Relaxed structures: Si0.09375Ge0.90625/Hg0.3125Zn0.6875S0.875Se0.125 on Ge(110)

Each layer is strained to the substrate's lattice, and an alloy is one quasirandom cell.

Bulk Hg0.3125Zn0.6875S0.875Se0.125, strained in its (110) plane (5 Hg, 14 S, 2 Se and 11 Zn atoms), relaxed in r2SCAN+rVV10:
32
Lattice="7.9903 0 0 0 11.3 0 0 0 7.7527" pbc="T T T"
S 2.013 4.387 0.849
Hg 0.008 11.123 0.926
Se 5.993 4.493 0.976
Zn 0.093 5.771 1.013
Zn 3.917 5.816 0.959
S 2.148 9.756 0.978
S 5.836 9.791 0.97
Zn 3.969 11.19 0.952
S 0.017 7.255 2.822
S 3.961 1.136 2.906
Hg 5.93 2.718 2.918
Hg 2.04 2.826 2.859
S 3.973 7.118 2.938
Zn 2.031 8.474 2.935
Zn 5.957 8.473 2.929
S 0.017 1.275 3.021
S 5.839 4.374 4.847
Hg 0.03 5.635 4.818
S 2.007 9.861 4.84
Zn 3.981 5.75 4.859
S 5.984 9.896 4.853
Zn 0.032 11.182 4.874
Zn 3.969 11.183 4.87
S 2.168 4.267 4.956
S 0.157 1.407 6.666
S 3.851 1.262 6.799
Hg 5.958 2.696 6.782
Zn 2.047 2.822 6.789
S 3.98 7.136 6.755
Zn 2.093 8.525 6.755
Zn 5.88 8.522 6.761
Se 0.003 7.281 6.87

A superlattice of the two layers (58 Ge, 10 Hg, 28 S, 4 Se, 6 Si and 22 Zn atoms), relaxed in r2SCAN:
128
Lattice="7.9903 0 0 0 11.3 0 0 0 31.3967" pbc="T T T"
Ge 2.012 4.25 0.891
Ge 6.039 10.027 0.915
Si 0.032 0.103 1.007
Ge 3.986 0.063 1.042
Ge 3.95 5.764 1.034
Ge 1.972 9.987 0.958
Ge 6.012 4.459 1.13
Ge 0.08 5.742 1.112
Si 0.019 1.591 2.887
Ge 3.997 1.637 2.933
Ge 1.972 3.014 2.997
Ge 0.028 7.276 3.013
Ge 3.996 7.293 2.958
Ge 2.005 8.701 3.013
Ge 6.014 8.694 2.966
Ge 6.039 2.989 3.054
Ge 0.014 0.231 4.892
Ge 4.008 0.209 4.933
Ge 4.005 5.828 4.936
Ge 2 4.404 5.012
Ge 6.013 4.422 5.019
Ge 0.014 5.836 4.984
Ge 2.006 10.11 4.988
Ge 6.012 10.1 4.968
Ge 0.036 1.621 6.933
Ge 3.975 1.637 6.933
Ge 0.011 7.277 6.948
Ge 4.006 7.278 6.924
Si 2.003 3.02 6.969
Ge 6.003 3.016 6.993
Ge 2.001 8.694 6.974
Ge 6.011 8.694 6.967
Si 0.012 0.231 8.903
Ge 3.995 0.204 8.919
Ge 2.002 4.42 8.926
Ge 0.014 5.855 8.924
Ge 3.997 5.851 8.912
Ge 6.004 4.45 8.955
Ge 1.969 10.125 8.96
Ge 6.033 10.134 8.952
Si 0.004 1.597 10.823
Ge 4 1.621 10.902
Ge 1.969 2.992 10.925
Ge 6.03 2.994 10.912
Ge 0.007 7.268 10.913
Ge 3.995 7.297 10.881
Ge 1.992 8.697 10.949
Ge 6.005 8.704 10.955
Ge 0.009 0.248 12.801
Ge 3.988 5.861 12.846
Ge 3.988 0.258 12.922
Ge 2.005 4.429 12.927
Ge 5.988 4.463 12.869
Ge 0.009 5.857 12.895
Ge 2.005 10.134 12.939
Ge 5.987 10.138 12.966
Ge 0.041 1.708 14.755
Ge 5.927 2.948 14.78
Ge 2.012 8.559 14.826
Si 2.05 3.013 14.88
Ge 3.981 7.128 14.918
Ge 0.008 7.176 14.932
Ge 5.972 8.542 14.854
Ge 3.941 1.509 15.03
Hg 7.977 0.018 16.572
S 1.999 4.215 16.769
Se 6 4.275 16.839
Zn 0.068 5.708 16.8
Zn 3.979 11.117 16.793
Zn 3.939 5.715 16.854
S 2.091 9.675 16.872
S 5.88 9.675 16.894
S 0.012 7.051 18.712
Hg 2.002 2.531 18.787
Hg 5.939 2.453 18.783
Zn 2.02 8.288 18.794
Zn 5.96 8.272 18.824
S 3.957 0.904 18.857
S 3.967 6.93 18.873
S 7.989 1.017 18.983
S 5.825 4.169 20.675
Hg 0.016 5.427 20.712
S 2.002 9.639 20.732
S 2.156 4.061 20.824
Zn 3.968 5.545 20.772
S 5.977 9.676 20.757
Zn 0.027 10.953 20.834
Zn 3.964 10.959 20.81
S 0.146 1.188 22.613
Hg 5.959 2.507 22.623
Zn 2.086 8.307 22.646
S 3.848 1.063 22.704
Zn 2.033 2.608 22.66
S 3.974 6.919 22.669
Zn 5.876 8.304 22.656
Se 7.986 7.062 22.768
S 2.006 4.174 24.472
Se 5.99 4.261 24.612
Zn 3.918 5.585 24.615
S 2.131 9.557 24.609
S 5.833 9.59 24.602
Zn 3.961 10.982 24.603
Zn 0.084 5.552 24.663
Hg 7.988 10.949 24.673
S 3.948 0.927 26.549
Hg 2.039 2.628 26.479
S 0.011 7.029 26.471
Zn 5.952 8.243 26.526
Zn 2.023 8.252 26.543
Hg 5.91 2.513 26.583
S 3.961 6.904 26.581
S 0.012 1.086 26.776
S 2.004 9.626 28.443
S 5.982 9.656 28.428
S 5.807 4.165 28.494
Hg 7.984 5.383 28.457
Zn 3.967 5.543 28.498
Zn 3.971 10.932 28.485
S 2.148 4.065 28.582
Zn 0.022 10.915 28.576
S 3.897 1.131 30.34
S 0.114 1.145 30.435
S 3.996 7.005 30.414
Zn 2.046 2.643 30.46
Se 0.004 7.111 30.498
Zn 2.091 8.482 30.487
Zn 5.903 8.49 30.469
Hg 5.95 2.772 30.714
